Relaxed structures: P-3m1 SrMg2N2(0001) on P63/mmc YSF(0001)

8 cells of SrMg2N2(0001) on 6 of YSF(0001), with [11-20] along [10-10]; the film is strained by −3.2% and −3.2% in the plane and +2.0% along its normal. The learned potential PET-MAD placed the film on the substrate, for up to three pairs of terminations. DFT then relaxed up to 6 Å on each side of the interface, with the rest of the substrate held and the rest of the film rigid, and the same atoms of each slab alone.

The interface (36 F, 48 Mg, 48 N, 36 S, 24 Sr and 36 Y atoms), relaxed in r2SCAN+rVV10:
228
Lattice="-6.04 3.4872 0 -6.04 -10.4615 0 0 0 60.48" pbc="T T F"
F -10.277 -7.993 7.703
F -8.263 -4.506 7.703
F -6.25 -1.019 7.703
F -6.283 -10.318 7.774
F -4.27 -6.831 7.774
F -2.257 -3.344 7.774
Y -10.305 -5.683 8.077
Y -8.291 -2.196 8.077
Y -6.278 1.291 8.077
S -10.078 -5.805 10.587
S -6.013 -5.83 10.646
S -8.064 -2.318 10.587
S -4 -2.343 10.646
S -1.987 1.145 10.646
S -6.051 1.169 10.587
Y -7.998 -7.01 12.02
Y -5.984 -3.523 12.02
Y -3.971 -0.036 12.02
Y -4.08 -6.944 12.103
Y -2.066 -3.457 12.103
Y -0.053 0.03 12.103
S -6.04 -8.137 13.505
S -8.053 -4.65 13.505
S -4.027 -4.65 13.505
S -6.04 -1.162 13.505
S -2.013 -1.162 13.505
S -4.027 2.325 13.505
Y -6.04 -8.137 16.24
F -8.053 -6.974 16.24
F -4.027 -6.974 16.24
F -10.067 -5.812 16.24
F -6.04 -5.812 16.24
Y -8.053 -4.65 16.24
Y -4.027 -4.65 16.24
F -6.04 -3.487 16.24
F -2.013 -3.487 16.24
F -8.053 -2.325 16.24
F -4.027 -2.325 16.24
Y -6.04 -1.162 16.24
Y -2.013 -1.162 16.24
F -4.027 0 16.24
F 0 0 16.24
F -6.04 1.162 16.24
F -2.013 1.162 16.24
Y -4.027 2.325 16.24
S -6.04 -8.137 18.975
S -8.053 -4.65 18.975
S -4.027 -4.65 18.975
S -6.04 -1.162 18.975
S -2.013 -1.162 18.975
S -4.027 2.325 18.975
Y -8.053 -6.974 20.417
Y -4.027 -6.974 20.417
Y -6.04 -3.487 20.417
Y -2.013 -3.487 20.417
Y -4.027 0 20.417
Y 0 0 20.417
S -10.067 -5.812 21.859
S -6.04 -5.812 21.859
S -8.053 -2.325 21.859
S -4.027 -2.325 21.859
S -6.04 1.162 21.859
S -2.013 1.162 21.859
F -6.04 -8.137 24.594
F -8.053 -6.974 24.594
F -4.027 -6.974 24.594
Y -10.067 -5.812 24.594
Y -6.04 -5.812 24.594
F -8.053 -4.65 24.594
F -4.027 -4.65 24.594
F -6.04 -3.487 24.594
F -2.013 -3.487 24.594
Y -8.053 -2.325 24.594
Y -4.027 -2.325 24.594
F -6.04 -1.162 24.594
F -2.013 -1.162 24.594
F -4.027 0 24.594
F 0 0 24.594
Y -6.04 1.162 24.594
Y -2.013 1.162 24.594
F -4.027 2.325 24.594
S -9.962 -5.871 27.32
S -6.087 -5.857 27.347
S -8.042 -2.336 27.289
S -4.014 -2.237 27.345
S -5.988 1.149 27.324
S -2.097 1.198 27.376
Y -6.031 -10.416 28.646
Y -10.091 -3.55 28.694
Y -6.011 -3.492 28.695
Y -8.032 0.018 28.679
Y -4.062 0.041 28.933
Y -8.017 -7.021 28.969
S -5.945 -8.244 30.237
S -3.948 -4.67 30.162
S -8.011 -4.559 30.24
S -6.152 -1.227 30.246
S -10.156 -8.064 30.344
S -1.974 -1.126 30.261
Y -8.205 -2.42 31.874
Y -5.809 3.329 32.417
Y -3.02 -2.033 32.788
F -6.815 1.342 32.761
F -7.193 -9.118 33
F -3.173 -4.241 33.028
F -3.953 -0.152 33.032
F -9.413 -3.665 33.065
F -6.499 -2.345 33.132
N -11.482 -7.311 34.545
Mg -6.521 1.266 34.759
Mg -6.655 -8.937 34.877
N -2.656 -2.051 34.946
Mg -9.43 -7.326 34.955
Mg -3.587 -4.066 35.006
Mg -9.578 -3.877 34.997
Mg -3.678 -0.103 34.967
Mg -6.541 -5.605 35.104
Mg -6.548 -2.126 35.058
N -8.561 -5.615 35.744
N -5.558 -7.364 35.756
N -5.523 -3.874 35.789
N -8.546 -2.13 35.838
N -5.603 -0.275 35.836
N -2.54 1.401 35.862
Sr -7.558 -3.861 37.444
Sr -4.562 -2.115 37.392
Sr -7.552 -7.321 37.466
Sr -4.537 -5.611 37.475
Sr -10.54 -5.519 37.468
Sr -7.569 -0.388 37.451
Sr -1.567 -0.318 37.489
Sr -4.544 1.383 37.517
N -6.562 -9.097 39.243
N -3.52 -0.342 39.213
N -9.591 -7.327 39.287
N -6.557 -5.592 39.321
N -9.588 -3.864 39.284
N -3.535 -3.832 39.277
N -6.55 -2.088 39.251
N -6.563 1.405 39.256
Mg -5.558 -7.331 39.846
Mg -8.564 -5.59 39.85
Mg -5.551 -3.842 39.827
Mg -8.572 -2.104 39.824
Mg -2.537 -2.106 39.831
Mg -5.555 -0.36 39.816
Mg -2.527 1.407 39.838
Mg -5.55 3.138 39.846
Mg -6.558 -9.073 41.545
Mg -9.578 -7.329 41.545
Mg -6.558 -5.586 41.545
Mg -9.578 -3.842 41.545
Mg -3.538 -3.842 41.545
Mg -6.558 -2.099 41.545
Mg -3.538 -0.355 41.545
Mg -6.558 1.389 41.545
N -5.552 -7.329 42.113
N -8.572 -5.586 42.113
N -5.552 -3.842 42.113
N -8.572 -2.099 42.113
N -2.532 -2.099 42.113
N -5.552 -0.355 42.113
N -2.532 1.389 42.113
N -5.552 3.132 42.113
Sr -7.565 -7.329 43.92
Sr -10.585 -5.585 43.92
Sr -4.545 -5.585 43.92
Sr -7.565 -3.842 43.92
Sr -4.545 -2.098 43.92
Sr -7.565 -0.355 43.92
Sr -1.525 -0.355 43.92
Sr -4.545 1.389 43.92
N -6.558 -9.072 45.73
N -9.578 -7.329 45.73
N -6.558 -5.585 45.73
N -9.578 -3.842 45.73
N -3.538 -3.842 45.73
N -6.558 -2.098 45.73
N -3.538 -0.354 45.73
N -6.558 1.389 45.73
Mg -5.551 -7.329 46.296
Mg -8.571 -5.585 46.296
Mg -5.551 -3.841 46.296
Mg -8.571 -2.098 46.296
Mg -2.531 -2.098 46.296
Mg -5.551 -0.354 46.296
Mg -2.531 1.389 46.296
Mg -5.551 3.133 46.296
Mg -6.558 -9.073 48.006
Mg -9.578 -7.329 48.006
Mg -6.558 -5.586 48.006
Mg -9.578 -3.842 48.006
Mg -3.538 -3.842 48.006
Mg -6.558 -2.099 48.006
Mg -3.538 -0.355 48.006
Mg -6.558 1.389 48.006
N -5.551 -7.33 48.562
N -8.571 -5.586 48.562
N -5.551 -3.843 48.562
N -8.571 -2.099 48.562
N -2.531 -2.099 48.562
N -5.551 -0.356 48.562
N -2.531 1.388 48.562
N -5.551 3.131 48.562
Sr -7.557 -7.326 50.383
Sr -10.577 -5.582 50.383
Sr -4.537 -5.582 50.383
Sr -7.557 -3.838 50.383
Sr -4.537 -2.095 50.383
Sr -7.557 -0.351 50.383
Sr -1.517 -0.351 50.383
Sr -4.537 1.392 50.383
N -6.556 -9.075 52.172
N -9.576 -7.331 52.172
N -6.556 -5.588 52.172
N -9.576 -3.844 52.172
N -3.536 -3.844 52.172
N -6.556 -2.101 52.172
N -3.536 -0.357 52.172
N -6.556 1.387 52.172
Mg -5.55 -7.33 52.781
Mg -8.57 -5.587 52.781
Mg -5.55 -3.843 52.781
Mg -8.57 -2.099 52.781
Mg -2.53 -2.099 52.781
Mg -5.55 -0.356 52.781
Mg -2.53 1.388 52.781
Mg -5.55 3.131 52.781

The strained slab of P-3m1 SrMg2N2(0001) alone (48 Mg, 48 N and 24 Sr atoms), relaxed in r2SCAN+rVV10:
120
Lattice="-6.04 3.4872 0 -6.04 -10.4615 0 0 0 30.72" pbc="T T F"
Mg -6.554 -9.07 6.51
Mg -9.574 -7.326 6.51
Mg -6.554 -5.583 6.511
Mg -9.574 -3.839 6.511
Mg -3.534 -3.839 6.51
Mg -6.554 -2.096 6.51
Mg -3.534 -0.352 6.51
Mg -6.554 1.392 6.51
N -5.547 -7.327 7.121
N -8.567 -5.583 7.121
N -5.547 -3.839 7.121
N -8.567 -2.095 7.121
N -2.527 -2.096 7.121
N -5.547 -0.352 7.121
N -2.527 1.391 7.121
N -5.547 3.135 7.121
Sr -7.559 -7.326 8.902
Sr -10.579 -5.582 8.903
Sr -4.539 -5.582 8.904
Sr -7.559 -3.838 8.904
Sr -4.54 -2.095 8.902
Sr -7.559 -0.351 8.903
Sr -1.52 -0.351 8.904
Sr -4.54 1.393 8.903
N -6.553 -9.069 10.705
N -9.573 -7.325 10.705
N -6.553 -5.581 10.705
N -9.573 -3.838 10.705
N -3.533 -3.838 10.705
N -6.553 -2.094 10.705
N -3.533 -0.351 10.705
N -6.553 1.393 10.705
Mg -5.547 -7.325 11.277
Mg -8.566 -5.582 11.277
Mg -5.546 -3.838 11.277
Mg -8.566 -2.095 11.277
Mg -2.526 -2.095 11.277
Mg -5.546 -0.351 11.277
Mg -2.526 1.393 11.277
Mg -5.546 3.136 11.277
Mg -6.553 -9.069 12.984
Mg -9.573 -7.325 12.984
Mg -6.553 -5.582 12.984
Mg -9.572 -3.838 12.984
Mg -3.533 -3.838 12.984
Mg -6.553 -2.094 12.984
Mg -3.533 -0.351 12.984
Mg -6.553 1.393 12.984
N -5.546 -7.325 13.551
N -8.566 -5.582 13.551
N -5.546 -3.838 13.551
N -8.566 -2.094 13.551
N -2.526 -2.094 13.551
N -5.546 -0.351 13.551
N -2.526 1.393 13.551
N -5.546 3.136 13.551
Sr -7.559 -7.325 15.358
Sr -10.579 -5.581 15.358
Sr -4.539 -5.581 15.358
Sr -7.559 -3.838 15.358
Sr -4.539 -2.094 15.358
Sr -7.559 -0.35 15.358
Sr -1.519 -0.35 15.358
Sr -4.539 1.393 15.358
N -6.553 -9.068 17.168
N -9.573 -7.325 17.168
N -6.553 -5.581 17.168
N -9.573 -3.837 17.168
N -3.533 -3.837 17.168
N -6.553 -2.094 17.168
N -3.533 -0.35 17.168
N -6.553 1.393 17.168
Mg -5.545 -7.324 17.734
Mg -8.565 -5.581 17.734
Mg -5.545 -3.837 17.734
Mg -8.565 -2.094 17.734
Mg -2.525 -2.094 17.734
Mg -5.545 -0.35 17.734
Mg -2.525 1.393 17.734
Mg -5.545 3.137 17.734
Mg -6.553 -9.069 19.445
Mg -9.573 -7.325 19.445
Mg -6.553 -5.582 19.445
Mg -9.572 -3.838 19.445
Mg -3.533 -3.838 19.445
Mg -6.553 -2.094 19.445
Mg -3.533 -0.351 19.445
Mg -6.553 1.393 19.445
N -5.545 -7.326 20.001
N -8.565 -5.582 20.001
N -5.545 -3.839 20.001
N -8.565 -2.095 20.001
N -2.525 -2.095 20.001
N -5.545 -0.351 20.001
N -2.525 1.392 20.001
N -5.545 3.136 20.001
Sr -7.552 -7.321 21.822
Sr -10.572 -5.578 21.822
Sr -4.532 -5.578 21.822
Sr -7.552 -3.834 21.822
Sr -4.532 -2.091 21.822
Sr -7.552 -0.347 21.822
Sr -1.512 -0.347 21.822
Sr -4.532 1.397 21.822
N -6.551 -9.071 23.61
N -9.571 -7.327 23.61
N -6.551 -5.584 23.61
N -9.571 -3.84 23.61
N -3.531 -3.84 23.61
N -6.551 -2.096 23.61
N -3.531 -0.353 23.61
N -6.551 1.391 23.61
Mg -5.544 -7.326 24.22
Mg -8.564 -5.582 24.22
Mg -5.544 -3.839 24.22
Mg -8.564 -2.095 24.22
Mg -2.524 -2.095 24.22
Mg -5.544 -0.352 24.22
Mg -2.524 1.392 24.22
Mg -5.544 3.135 24.22
